Relaxed structures: SbTi on amorphous ZrO2

The learned potential PET-MAD made the oxide and the electrode by melting and quenching. DFT then relaxed the atoms toward forces of 0.1 eV/Å.

A periodic stack of oxide and electrode (O84Sb26Ti26Zr42), relaxed in r2SCAN:
178
Lattice="10.5 0 0 0 10.5 0 0 0 26.29" pbc="T T T"
O 6.792 5.476 0.094
Zr 3.834 9.583 0.09
Zr 3.537 2.681 0.209
Zr 1.231 6.054 0.279
Zr 9.481 9.439 0.692
O 8.173 7.694 0.798
Zr 10.182 2.479 0.915
Zr 6.881 1.169 1.106
O 0.584 4.372 1.201
O 0.349 7.829 1.165
O 0.369 0.483 1.3
O 5.401 2.88 1.305
O 5.114 8.227 1.268
O 3.569 0.694 1.374
O 8.14 2.937 1.523
O 7.769 9.934 1.83
Zr 6.861 4.532 1.883
O 4.973 5.743 1.923
O 2.808 2.981 2.143
O 2.701 8.955 2.138
O 2.226 6.202 2.195
Zr 7.209 8.029 2.459
Zr 1.973 0.385 2.62
Zr 3.951 7.343 2.812
O 7.749 6.024 2.949
O 0.188 2.549 3.025
O 6.04 1.058 3.06
Zr 1.501 4.24 3.23
Zr 0.881 7.7 3.153
Zr 4.534 2.603 3.362
O 8.997 8.17 3.517
O 6.143 3.938 3.749
O 0.158 5.814 3.66
O 0.704 9.697 3.704
O 5.621 7.855 3.97
O 8.747 0.738 4.076
O 3.088 1.202 4.166
O 3.408 4.287 4.266
O 2.625 7.543 4.381
Zr 8.959 6.318 4.693
Zr 6.803 0.717 4.934
Zr 9.766 2.429 4.963
O 8.762 4.344 5.107
O 1.099 3.548 5.206
Zr 9.71 9.77 5.161
O 5.237 2.178 5.348
O 0.023 7.764 5.504
Zr 6.705 3.98 5.697
O 7.698 9.357 5.719
O 5.256 10.034 5.723
O 7.159 6.348 5.77
O 7.757 2.228 5.878
Zr 6.022 8.057 6.006
Zr 3.618 0.672 6.112
O 10.367 0.906 6.056
Zr 2.867 4.177 6.211
O 2.281 9.806 6.183
Zr 2.043 7.799 6.318
O 1.998 5.827 6.661
O 5.062 4.56 6.822
O 4.193 7.709 6.904
O 3.077 2.364 7.205
Ti 5.462 4.712 8.685
Ti 4.183 7.596 8.841
Sb 7.773 3.369 8.902
Ti 3.653 2.421 9.04
Sb 1.107 8.691 9.07
Sb 5.029 0.039 9.198
Sb 2.902 5.111 9.479
Sb 6.755 7.112 9.55
Sb 1.416 1.185 10.023
Sb 10.204 5.02 10.059
Ti 9.388 7.644 10.244
Sb 8.839 10.295 10.651
Ti 9.514 2.448 10.79
Ti 6.709 1.63 10.891
Ti 1.727 6.876 11.095
Sb 4.942 3.632 11.423
Sb 3.533 8.865 11.365
Ti 7.61 5.021 11.455
Ti 4.646 6.376 11.494
Ti 1.824 3.54 11.637
Ti 3.833 1.061 11.672
Ti 0.84 9.695 12.041
Ti 7.906 8.541 12.612
Sb 10.089 6.9 12.713
Sb 6.062 0.157 13.132
Ti 8.86 0.794 13.372
Ti 6.985 3 13.373
Sb 9.77 3.561 13.357
Sb 2.725 5.553 13.363
Sb 6.401 6.46 13.665
Sb 1.958 1.134 13.803
Ti 3.864 9.155 14.049
Ti 8.885 6.054 14.94
Sb 9.68 8.997 14.853
Sb 4.785 3.917 15.024
Ti 1.83 3.63 15.132
Ti 1.22 7.023 15.086
Ti 4.489 1.253 15.257
Ti 6.856 8.964 15.301
Ti 4.311 6.732 15.474
Sb 7.45 1.38 15.762
Ti 1.739 9.558 15.808
Sb 4.426 9.378 16.803
Sb 0.049 5.084 16.922
Sb 6.912 6.504 17.036
Sb 2.934 2.399 17.381
Ti 10.367 7.964 17.465
Sb 2.602 6.874 17.627
Ti 4.938 4.54 17.707
Sb 7.964 9.832 17.844
Sb 0.416 0.273 17.893
Ti 5.643 1.208 17.884
O 5.907 3.038 18.463
O 5.069 5.182 19.589
O 0.074 7.679 19.618
O 8.611 5.388 19.794
O 5.391 0.721 19.892
Zr 0.179 5.714 19.986
Zr 6.942 6.518 20.03
O 0.044 3.389 20.108
O 7.187 8.457 20.266
O 7.585 1.989 20.441
O 3.536 2.369 20.511
Zr 5.468 3.059 20.533
Zr 0.722 9.442 20.528
O 2.002 5.03 20.676
O 2.758 9.025 20.654
Zr 3.706 6.121 20.847
Zr 8.679 3.556 20.911
Zr 7.181 10.427 20.896
Zr 3.678 0.255 21.029
O 1.494 0.844 21.113
Zr 1.691 2.88 21.136
O 9.287 9.932 21.173
O 5.481 6.953 21.449
O 6.837 4.449 21.466
O 10.075 5.382 21.944
O 4.23 4.448 22.027
O 5.463 9.904 22.19
O 5.732 2.231 22.381
O 3.269 6.861 22.746
O 0.693 8.624 22.68
O 9.085 3.039 22.79
O 3.34 0.888 22.914
O 7.708 0.27 23.13
O 1.593 3.33 23.155
O 7.695 7.933 23.224
Zr 5.561 7.999 23.196
Zr 9.267 9.328 23.151
Zr 6.2 4.09 23.475
Zr 3.131 4.741 23.808
O 10.321 0.57 23.86
Zr 10.009 4.734 23.857
O 7.927 5.191 23.946
Zr 5.239 1.004 23.951
Zr 2.186 8.037 24.016
O 5.061 5.658 24.192
O 4.072 9.03 24.197
Zr 1.764 1.066 24.299
Zr 8.65 1.739 24.312
O 1.461 5.939 24.364
O 4.328 3.141 24.459
O 6.776 2.46 24.699
O 9.322 8.746 25.126
Zr 8.006 6.923 25.189
O 6.054 7.703 25.177
O 1.833 9.72 25.207
O 3.658 0.956 25.298
O 9.752 3.202 25.274
O 9.845 6.01 25.513
O 1.584 2.254 25.93
O 5.837 0.187 25.964
O 3.186 4.814 26.017
O 2.998 7.448 25.96
Zr 4.886 6.333 26.228
O 8.725 0.909 26.259

A periodic stack of oxide and electrode (O84Sb26Ti26Zr42), relaxed in r2SCAN:
178
Lattice="10.5 0 0 0 10.5 0 0 0 26.0442" pbc="T T T"
Zr 2.309 3.238 0.23
O 6.047 9.831 0.242
Zr 7.312 1.059 0.312
Zr 6.949 5.76 0.369
O 3.131 1.327 0.52
Zr 9.525 3.379 0.551
O 0.801 4.627 0.917
O 3.045 6.503 1.235
O 0.244 7.297 1.33
O 0.38 2.13 1.402
Zr 9.171 8.824 1.385
O 8.765 5.149 1.514
O 7.857 2.773 1.554
Zr 2.145 8.501 1.696
O 5.809 1.221 1.926
O 3.504 3.456 1.946
O 5.987 5.089 2.034
O 8.527 0.228 2.13
O 0.482 9.705 2.096
O 3.507 9.866 2.433
Zr 3.923 1.458 2.496
O 7.956 7.717 2.464
Zr 3.903 5.354 2.731
Zr 0.174 5.708 2.721
Zr 10.471 0.977 2.987
Zr 7.556 4.218 3.15
O 1.948 1.469 3.538
O 2.429 7.815 3.57
O 6.041 9.549 3.617
Zr 7.143 0.818 3.653
O 1.88 5.039 3.665
O 4.854 6.909 3.691
O 6.276 2.884 3.87
O 9.443 4.694 3.946
O 8.965 2.037 3.975
Zr 4.209 8.928 4.237
O 10.386 7.088 4.291
Zr 7.211 8.002 4.316
O 4.319 0.957 4.531
O 8.389 9.683 4.535
O 4.234 4.372 4.627
O 7.129 5.785 4.664
O 0.198 0.297 5.158
Zr 2.206 0.977 5.439
Zr 1.572 7.452 5.47
O 7.032 1.335 5.634
Zr 2.19 4.28 5.616
O 2.753 9.466 5.563
Zr 5.326 2.524 5.657
Zr 5.174 6.017 5.692
O 5.549 8.011 5.733
O 0.773 2.735 5.819
Zr 9.216 5.775 5.784
Zr 9.314 2.091 6.036
O 3.155 6.254 5.995
O 8.376 7.617 6.086
O 0.682 5.561 6.228
Zr 9.46 9.382 6.237
O 3.276 2.569 6.263
O 8.472 3.916 6.323
O 5.68 4.269 6.838
O 0.542 8.42 6.811
O 9.107 0.491 7.373
Ti 7.432 3.818 8.006
Sb 5.793 1.549 8.611
Ti 4.607 4.066 8.612
Ti 8.432 0.999 9.108
Sb 1.781 3.527 9.339
Sb 8.746 5.781 9.259
Sb 3.021 6.273 9.345
Ti 5.815 6.691 9.82
Sb 0.62 0.774 10.145
Ti 3.51 1.492 10.21
Ti 9.487 3.21 10.219
Sb 7.586 9.065 10.192
Sb 4.349 9.244 10.334
Ti 6.554 3.78 10.458
Ti 0.764 5.492 11.127
Ti 6.152 0.957 11.339
Ti 3.799 4.321 11.319
Ti 8.509 6.852 11.848
Sb 0.565 8.081 11.857
Ti 3.246 7.184 11.973
Ti 9.237 10.211 12.142
Ti 1.319 2.68 12.216
Ti 2.412 10.155 12.19
Sb 5.842 5.845 12.353
Ti 6.081 8.585 12.643
Sb 9.267 4.102 12.835
Sb 4.014 1.979 12.861
Ti 6.54 3.223 13.154
Sb 2.234 4.946 13.62
Sb 7.012 0.486 13.916
Sb 0.563 0.727 14.097
Ti 10.375 6.337 14.244
Sb 3.629 8.683 14.183
Sb 8.412 8.368 14.265
Ti 7.518 5.795 14.489
Ti 4.545 6.107 14.813
Ti 0.471 3.343 15.14
Ti 3.175 0.696 15.202
Ti 5.929 8.6 15.609
Sb 5.864 3.683 15.791
Sb 9.073 1.647 16.343
Sb 9.281 5.17 16.544
Sb 0.184 8.154 16.737
Sb 2.721 3.099 16.785
Sb 5.54 0.441 16.938
Ti 1.327 5.621 17.039
Ti 8.102 9.585 16.969
Sb 6.62 6.393 17.235
Sb 3.715 7.065 17.291
Sb 2.089 10.153 17.526
Ti 4.733 4.503 18.201
Sb 0.58 1.896 18.307
O 8.07 9.033 18.787
O 1.073 5.307 18.942
O 4.598 10.081 19.168
O 5.804 3.313 19.5
O 8.8 3.527 19.68
Zr 9.937 8.471 19.686
Zr 6.307 9.356 19.849
Zr 2.589 6.38 19.892
O 3.583 4.593 19.971
O 1.43 8.177 20.102
O 9.994 10.413 20.157
O 9.355 6.463 20.264
Zr 10.255 4.591 20.378
Zr 3 9.623 20.38
Zr 4.125 2.787 20.552
O 3.904 7.667 20.734
O 2.838 1.228 20.799
O 7.162 0.316 20.913
Zr 7.302 3.363 20.992
O 6.641 7.713 21
O 4.881 9.74 21.62
O 1.596 6.02 21.771
O 9.449 8.541 21.794
Zr 9.056 0.105 21.89
O 5.605 2.381 22.021
O 0.738 3.465 21.972
O 8.892 4.554 22.062
O 6.404 4.842 22.064
Zr 8.286 6.611 22.091
O 1.737 9.832 22.168
O 8.16 2.078 22.398
O 3.41 3.283 22.482
Zr 5.044 7.72 22.461
Zr 1.973 1.333 22.696
Zr 5.973 0.493 22.826
O 10.452 1.096 23.011
Zr 1.1 7.994 22.954
Zr 2.101 4.616 23.173
Zr 9.641 3.015 23.447
O 4.303 5.816 23.367
O 9.884 6.643 23.359
O 7.64 9.982 23.371
O 6.896 7.202 23.458
O 3.077 7.899 23.48
Zr 5.295 4.004 23.604
O 3.536 0.777 23.77
O 5.263 9.21 23.984
O 1.286 2.95 24.41
O 1.729 5.929 24.686
O 5.911 1.415 24.773
O 0.566 8.313 24.815
O 9.568 4.554 24.875
Zr 7.08 8.672 24.91
O 3.634 4.157 25.1
O 6.591 4.405 25.058
O 8.804 2.088 25.207
Zr 3.58 6.839 25.216
Zr 10.337 6.441 25.365
Zr 4.259 10.455 25.472
O 5.564 7.047 25.801
O 8.514 9.869 25.84
O 8.39 7.263 25.879
O 3.177 8.775 25.985

A periodic stack of oxide and electrode (O84Sb26Ti26Zr42), relaxed in r2SCAN:
178
Lattice="10.5 0 0 0 10.5 0 0 0 26.8266" pbc="T T T"
O 2.604 2.197 -0.001
Zr 3.889 3.953 0.247
Zr 7.41 9.428 0.176
Zr 7.279 2.011 0.339
O 5.638 5.162 0.273
O 9.042 3.349 0.459
O 1.508 8.187 0.519
O 0.574 0.757 0.936
O 2.642 5.411 0.921
O 9.501 8.896 1
O 8.387 0.557 1.224
O 5.868 0.234 1.262
O 3.058 10.352 1.268
Zr 5.855 6.815 1.494
O 7.999 5.62 1.693
O 0.961 3.284 1.761
O 0.154 5.972 1.776
O 4.405 8.178 1.752
O 6.995 2.983 2.092
O 7.064 8.436 2.131
Zr 2.293 1.633 2.156
O 3.785 3.27 2.226
Zr 9.176 7.293 2.319
Zr 2.29 8.686 2.312
Zr 9.811 0.042 2.597
Zr 8.934 3.852 2.657
Zr 1.796 4.899 2.907
Zr 5.352 9.625 3.12
O 1.442 0.017 3.19
Zr 5.461 2.338 3.244
O 5.672 6.085 3.27
O 2.293 6.876 3.256
O 0.121 8.526 3.279
O 3.993 0.885 3.36
O 9.633 1.976 3.39
O 6.452 0.685 3.978
O 10.493 4.48 4.027
O 3.566 9.016 4.095
O 1.975 2.376 4.218
O 7.867 4.179 4.281
O 8.554 6.961 4.253
O 8.899 10.015 4.381
O 2.739 4.966 4.773
O 6.251 8.784 4.827
O 5.338 3.34 4.855
Zr 2.564 0.241 5.036
Zr 6.333 6.753 4.991
Zr 0.126 2.459 5.233
Zr 2.721 7.109 5.256
Zr 10.353 8.855 5.458
Zr 9.393 5.511 5.567
O 0.457 6.865 5.611
O 0.51 0.549 5.7
Zr 7.387 10.303 5.699
O 4.561 6.838 5.831
O 1.869 8.944 5.902
Zr 3.436 3.423 6.025
O 3.605 1.428 6.167
Zr 7.007 3.55 6.18
O 9.225 3.552 6.287
O 7.407 5.648 6.31
O 7.375 1.613 6.419
O 1.381 3.467 6.608
O 8.764 9.032 6.792
O 5.139 4.089 7.093
Ti 1.313 4.091 8.36
Sb 9.636 6.046 8.538
Sb 2.818 6.486 8.602
Ti 8.522 8.591 8.746
Ti 4.68 4.471 8.836
Sb 5.924 10.104 8.759
Sb 3.175 2.222 9.129
Sb 6.099 6.764 9.419
Sb 7.063 3.545 9.879
Sb 0.279 10.089 9.869
Ti 8.174 0.691 10.012
Ti 0.752 7.494 10.072
Ti 3.421 9.652 10.139
Sb 10.396 2.938 10.422
Ti 5.206 1.615 10.803
Ti 2.715 4.446 11.052
Ti 9.032 5.351 11.173
Ti 3.599 7.094 11.231
Ti 6.002 8.7 11.294
Ti 2.063 1.256 11.482
Ti 9.122 8.698 11.683
Ti 5.531 5.086 11.995
Ti 9.939 0.977 12.318
Ti 1.586 9.196 12.315
Sb 0.946 6.276 12.401
Sb 7.119 0.42 12.477
Sb 7.573 6.799 12.939
Sb 3.765 2.767 12.994
Ti 4.216 10.456 12.98
Ti 0.896 3.449 13.109
Sb 8.486 3.468 13.192
Sb 4.591 7.697 13.728
Ti 2.974 5.371 14.081
Ti 1.618 1.009 14.191
Sb 10.016 9.482 14.259
Ti 9.759 5.475 14.618
Ti 7.185 9.105 14.595
Sb 5.63 4.381 14.826
Ti 9.398 1.89 15.15
Sb 5.729 0.792 15.781
Ti 3.572 2.486 15.771
Ti 1.069 3.734 15.826
Sb 1.293 6.854 16.003
Sb 3.154 9.937 16.048
Sb 7.516 6.53 16.153
Sb 3.504 5.294 16.909
Sb 0.826 1.004 16.969
Sb 9.024 3.841 17.066
Sb 8.006 10.245 17.051
Ti 0.486 5.507 18.196
Sb 2.297 3.016 18.347
Sb 8.641 7.076 18.758
O 1.421 6.107 19.756
O 4.691 1.028 20.225
O 4.097 4.339 20.315
O 4.16 7.638 20.316
O 2.186 9.856 20.297
O 6.893 3.285 20.572
Zr 4.128 9.655 20.653
Zr 3.216 6.038 20.836
O 9.845 8.424 20.754
O 0.234 1.503 20.92
Zr 4.992 2.768 21.074
O 9.6 4.641 21.157
Zr 0.478 10.046 21.19
Zr 0.086 6.504 21.276
O 6.07 9.293 21.64
Zr 7.857 8.327 21.684
O 6.777 6.332 21.815
Zr 7.689 4.395 21.855
Zr 0.178 3.108 21.992
O 1.74 7.49 22.132
O 1.413 4.865 22.166
O 8.847 10.051 22.519
O 3.692 9.95 22.663
O 3.899 2.429 22.805
O 3.89 5.618 22.757
O 9.229 6.98 22.803
O 8.936 2.772 22.979
O 6.039 4.027 23.009
O 1.181 10.105 23.051
O 6.574 1.139 23.242
Zr 5.707 6.317 23.477
O 1.421 2.641 23.589
Zr 2.583 0.956 23.696
O 7.06 8.223 23.71
Zr 5.548 9.697 23.71
Zr 8.553 0.892 23.937
Zr 2.487 4.551 23.904
O 4.422 7.905 23.911
Zr 2.334 8.237 23.879
Zr 5.585 2.59 24.422
O 7.371 5.791 24.562
O 4.416 0.84 24.675
Zr 8.812 7.438 24.727
O 2.374 6.386 24.875
O 4.112 4.005 25.021
O 0.45 7.98 25.008
O 10.251 1.168 25.312
O 2.331 10.002 25.306
O 8.902 9.411 25.38
O 7.217 3.33 25.503
O 7.255 0.685 25.607
O 1.223 4.279 25.687
O 5.535 9.316 25.89
O 9.595 5.963 25.983
Zr 0.322 9.734 26.226
Zr 7.763 5.088 26.45
Zr 1.074 6.299 26.539
Zr 0.481 2.638 26.624
O 7.399 7.366 26.609
Zr 4.337 0.258 26.66
O 5.216 2.251 26.673

A periodic stack of oxide and electrode (O84Sb26Ti26Zr42), relaxed in r2SCAN:
178
Lattice="10.5 0 0 0 10.5 0 0 0 25.6143" pbc="T T T"
Zr 6.749 8.851 0.01
O 5.513 4.076 0.109
Zr 7.307 5.487 0.133
Zr 6.27 1.959 0.217
O 8.127 3.297 0.202
O 7.577 0.202 0.388
Zr 3.475 10.23 0.413
Zr 3.889 5.532 0.502
O 2.064 6.31 0.787
O 9.935 1.526 0.976
O 7.822 7.46 1.165
O 2.158 1.125 1.251
O 0.01 4.02 1.311
O 10.039 9.287 1.361
O 4.677 1.312 1.516
O 2.94 4.069 1.622
O 5.241 9.209 1.643
O 10.294 6.744 1.897
O 2.605 9.206 2.002
O 7.466 4.848 2.082
O 4.757 6.421 2.127
O 6.997 2.032 2.239
Zr 8.755 3.065 2.217
Zr 1.212 5.279 2.314
Zr 0.634 0.269 2.401
Zr 3.292 2.358 2.725
Zr 8.96 7.943 2.943
Zr 6.141 0.259 2.982
Zr 3.936 8.163 3.116
O 7.88 9.713 3.177
O 9.697 1.528 3.467
Zr 6.091 5.41 3.45
O 2.28 6.737 3.627
O 4.702 3.846 3.713
O 1.753 1.493 3.77
O 9.656 4.165 3.773
O 7.417 6.921 3.992
O 10.435 9.382 4.02
O 4.536 1.249 4.114
O 1.899 4.108 4.111
O 5.342 9.224 4.281
O 9.962 6.832 4.634
Zr 0.335 2.779 4.734
O 7.07 1.174 4.774
O 7.09 4.203 4.849
O 4.823 6.53 4.803
O 2.789 9.072 4.762
Zr 8.785 0.108 4.971
Zr 1.241 7.792 5.037
Zr 3.244 5.249 5.25
Zr 5.691 2.695 5.252
Zr 8.772 5.367 5.519
Zr 6.493 7.867 5.814
O 8.049 9.095 5.937
Zr 4.158 10.208 5.886
O 9.975 1.346 6.11
O 2.069 6.471 6.243
O 4.147 3.775 6.273
O 9.976 3.893 6.33
O 7.418 6.325 6.587
O 5.02 1.362 6.682
O 5.088 8.85 6.856
Ti 10.292 2.512 7.65
Ti 4.152 2.607 7.938
Sb 2.013 0.73 8.032
Sb 6.374 3.902 8.57
Sb 9.866 5.889 8.733
Sb 1.991 4.091 8.824
Sb 10.34 8.617 9.551
Sb 4.892 0.099 9.849
Sb 8.568 2.122 9.771
Sb 4.056 7.271 9.975
Sb 7.569 7.688 9.992
Ti 2.41 9.513 10.2
Ti 4.305 4.599 10.362
Ti 7.925 4.879 10.504
Ti 2.92 1.936 10.648
Ti 0.132 3.714 10.751
Ti 1.427 6.494 10.82
Ti 6.054 2.122 10.998
Sb 0.398 1.218 12.035
Ti 9.698 8.627 12.309
Sb 2.475 4.205 12.392
Sb 9.75 5.714 12.433
Sb 7.63 0.202 12.55
Ti 8.61 2.984 12.574
Sb 6.059 4.405 12.626
Ti 7.25 6.962 12.669
Sb 2.223 8.507 12.687
Ti 4.044 6.392 12.881
Sb 4.132 1.438 13.195
Ti 0.397 3.519 14.039
Ti 1.439 6.283 14.033
Sb 5.308 8.426 14.124
Ti 1.84 0.317 14.221
Ti 6.485 2.075 14.41
Ti 9.501 1.018 14.631
Ti 7.833 8.885 14.664
Sb 0.049 8.758 14.978
Ti 3.12 3.532 15.106
Ti 9.322 6.256 15.052
Ti 6.367 5.681 15.151
Sb 8.486 3.642 15.387
Sb 3.709 6.338 15.727
Ti 4.566 0.749 15.799
Sb 1.226 1.92 16.361
Sb 7.219 0.196 16.614
Sb 0.963 5.132 16.558
Sb 5.277 3.346 16.748
Sb 2.791 9.53 16.788
Sb 7.778 7.282 17.024
Ti 5.297 8.301 17.106
Ti 10.048 10.376 17.24
Ti 9.049 2.258 17.754
O 4.957 7.496 18.925
O 0.067 9.84 19.022
O 7.498 2.301 19.103
O 10.23 2.996 19.112
O 7.316 5.637 19.341
O 2.472 1.389 19.414
Zr 7.209 0.311 19.625
O 10.163 6.631 19.619
O 5.248 10.393 19.585
Zr 6.484 3.935 19.702
O 4.455 4.483 19.739
O 2.426 8.159 19.799
Zr 0.374 1.199 20.022
Zr 6.785 7.355 20.015
Zr 10.422 4.764 20.141
Zr 3.632 6.495 20.156
Zr 3.393 10.162 20.193
Zr 0.425 8.346 20.257
O 8 9.024 20.306
Zr 3.075 3.083 20.421
O 2.015 5.013 20.359
O 9.067 0.994 20.908
O 8.512 4.132 21.059
O 1.234 2.603 21.434
O 5.27 6.675 21.375
O 1.552 10.12 21.37
O 3.768 1.407 21.641
O 6.109 3.243 21.587
O 6.709 0.428 21.736
O 7.84 7.095 21.932
O 0.075 5.401 22.1
O 2.849 7.076 22.134
O 10.238 8.582 22.15
O 4.105 9.288 22.074
Zr 7.99 2.18 22.233
O 3.34 3.874 22.32
Zr 8.271 9.21 22.439
Zr 8.606 5.433 22.743
Zr 1.909 5.416 22.932
Zr 5.045 0.398 23.027
Zr 1.916 8.903 23.184
Zr 2.217 2.071 23.293
Zr 4.792 7.464 23.318
O 8.675 0.469 23.428
O 9.121 3.376 23.39
Zr 5.168 3.822 23.407
O 6.344 8.908 23.477
O 6.841 5.035 23.675
O 6.523 2.112 23.787
O 2.825 0.191 23.961
O 3.932 5.568 24.031
O 1.128 6.97 24.02
O 0.476 1.482 24.238
O 4.095 2.3 24.23
O 1.49 3.87 24.256
O 3.524 8.389 24.59
O 8.728 8.616 24.587
O 9.159 5.827 24.808
O 0.772 9.316 24.828
O 5.292 0.072 25.042
Zr 10.214 3.17 25.065
Zr 9.611 0.043 25.164
O 5.805 6.932 25.199
Zr 10.386 7.497 25.551

A periodic stack of oxide and electrode (O84Sb26Ti26Zr42), relaxed in r2SCAN:
178
Lattice="10.5 0 0 0 10.5 0 0 0 26.1454" pbc="T T T"
Zr 9.795 0.322 0.07
O 0.153 8.918 0.055
Zr 2.182 2.938 0.314
Zr 9.738 6.764 0.263
Zr 7.787 3.42 0.481
O 3.524 4.504 0.544
O 1.207 6.58 0.766
O 3.871 7.003 0.779
O 0.889 1.34 0.909
O 8.738 5.207 1.138
O 6.401 7.508 1.136
O 5.986 10.098 1.065
O 3.171 9.522 1.182
O 3.512 1.732 1.43
O 6.205 4.773 1.472
O 6.173 2.155 1.663
O 8.806 10.247 1.864
O 1.36 3.974 2.009
Zr 2.664 5.65 1.992
O 9.055 7.556 2.027
Zr 4.749 8.421 2.114
O 8.672 2.513 2.177
Zr 2.095 0.514 2.401
Zr 7.528 6.237 2.646
Zr 7.138 0.601 2.662
O 0.955 9.365 2.969
Zr 5.578 3.522 3.179
O 3.1 7.407 3.182
Zr 10.244 3.182 3.29
O 4.077 4.957 3.296
O 5.707 7.224 3.533
Zr 9.54 8.833 3.481
O 5.7 9.817 3.573
O 1.053 1.592 3.752
O 9.757 5.051 3.795
O 3.249 10.294 3.908
O 6.933 4.747 4.095
O 4.03 2.577 4.207
O 6.416 1.787 4.294
O 8.081 7.526 4.284
O 8.153 10.114 4.452
O 0.286 7.562 4.699
Zr 2.094 8.637 4.719
Zr 4.312 6.421 4.916
O 9.382 2.224 4.978
Zr 4.484 0.798 5.068
Zr 6.536 8.58 5.055
O 1.034 3.672 5.302
Zr 0.221 5.669 5.446
O 2.382 5.847 5.372
O 4.014 8.368 5.494
Zr 3.024 3.65 5.74
O 1.204 10.013 5.755
Zr 0.653 1.39 5.894
O 4.82 4.613 5.861
Zr 7.878 1.273 5.977
O 6.109 6.871 6.078
O 2.902 1.651 6.19
Zr 6.869 4.965 6.307
O 6.081 10.416 6.252
O 8.868 5.523 6.468
O 9.554 0.48 6.917
O 7.012 2.957 6.871
Ti 6.31 10.321 8.2
Ti 9.246 5.536 8.332
Sb 1.179 6.61 8.34
Sb 10.449 2.945 8.537
Ti 8.899 0.463 8.73
Ti 7.455 2.828 8.766
Sb 3.171 4.007 8.854
Sb 3.94 0.027 9.346
Sb 5.86 5.407 9.296
Sb 7.789 8.455 9.521
Ti 5.052 7.989 10.23
Ti 1.991 1.97 10.395
Ti 1.054 4.71 10.612
Sb 0.519 10.018 10.593
Ti 10.155 7.191 10.734
Sb 8.741 4.593 10.811
Ti 6.54 0.373 10.854
Ti 9.704 1.969 11.169
Sb 2.626 7.115 11.352
Ti 4.016 4.732 11.502
Ti 7.165 6.681 11.711
Ti 3.279 9.877 11.953
Ti 8.715 9.721 12.284
Sb 4.048 2.046 12.365
Sb 5.772 8.835 12.739
Sb 7.625 1.873 12.857
Sb 1.108 3.228 12.993
Ti 1.39 5.92 13.425
Ti 8.996 4.452 13.505
Sb 6.092 4.912 13.52
Sb 9.463 7.253 13.461
Sb 0.984 9.789 13.566
Ti 4.126 6.798 13.942
Ti 5.37 0.605 14.342
Ti 9.981 1.437 14.46
Ti 3.575 4.11 14.593
Ti 2.619 1.256 14.807
Ti 7.114 7.429 14.867
Sb 7.943 10.239 15.121
Ti 7.612 2.589 15.463
Ti 0.297 4.003 15.603
Sb 1.957 6.328 16.088
Sb 8.323 5.226 16.279
Sb 5.012 2.576 16.498
Sb 4.876 6.229 16.576
Sb 4.46 9.795 16.59
Sb 0.955 10.075 16.631
Sb 2.119 2.738 17.136
Sb 9.567 1.849 17.3
Ti 10.138 7.025 17.441
Sb 7.876 8.655 17.451
Ti 6.858 0.826 17.705
O 10.281 6.688 19.245
O 6.892 1.421 19.472
O 2.779 7.551 19.5
O 3.22 0.812 19.853
O 1.81 4.506 19.987
O 4.802 5.114 19.969
O 6.856 7.074 19.995
O 8.43 4.177 20.072
Zr 1.994 2.41 20.213
O 10.446 2.733 20.312
Zr 3.321 9.261 20.333
O 5.314 9.858 20.328
Zr 6.668 5.168 20.519
Zr 10.334 4.863 20.572
Zr 3.179 5.967 20.659
Zr 8.366 2.152 20.838
O 8.801 9.286 20.76
Zr 10.388 8.058 20.923
Zr 6.886 8.771 20.886
O 1.308 9.545 20.914
Zr 5.202 1.379 21.057
O 3.699 2.858 21.206
O 6.438 3.09 21.294
O 9.129 6.466 21.749
O 1.211 6.602 21.683
O 4.137 7.661 21.759
O 7.146 0.521 21.93
O 9.733 1.066 22.11
O 3.451 10.089 22.315
O 1.666 1.895 22.509
O 0.188 4.286 22.469
O 6.685 5.39 22.523
O 2.962 4.953 22.57
O 8.412 3.019 22.909
O 7.308 8.396 22.907
O 10.305 8.875 22.91
Zr 1.399 10.351 22.856
Zr 8.662 10.122 23.044
O 5.066 1.956 23.073
Zr 3.318 3.061 23.26
Zr 6.476 3.453 23.47
Zr 1.348 5.705 23.521
Zr 8.133 6.457 23.513
Zr 10.263 2.612 23.622
Zr 4.034 8.491 23.596
O 4.736 4.321 24.338
O 0.11 0.619 24.357
O 2.661 7.06 24.446
O 10.009 5.972 24.496
O 2.355 9.483 24.468
O 1.501 3.727 24.622
O 5.498 7.307 24.681
O 5.13 9.925 24.788
O 7.218 4.883 25.013
O 3.353 1.915 25.072
O 8.109 10.264 25.063
O 6.462 2.346 25.337
O 8.255 7.582 25.267
O 9.308 2.523 25.553
Zr 6.676 8.804 25.622
Zr 5.212 5.585 25.83
Zr 4.98 1.16 26.041
Zr 2.102 8.3 26.11
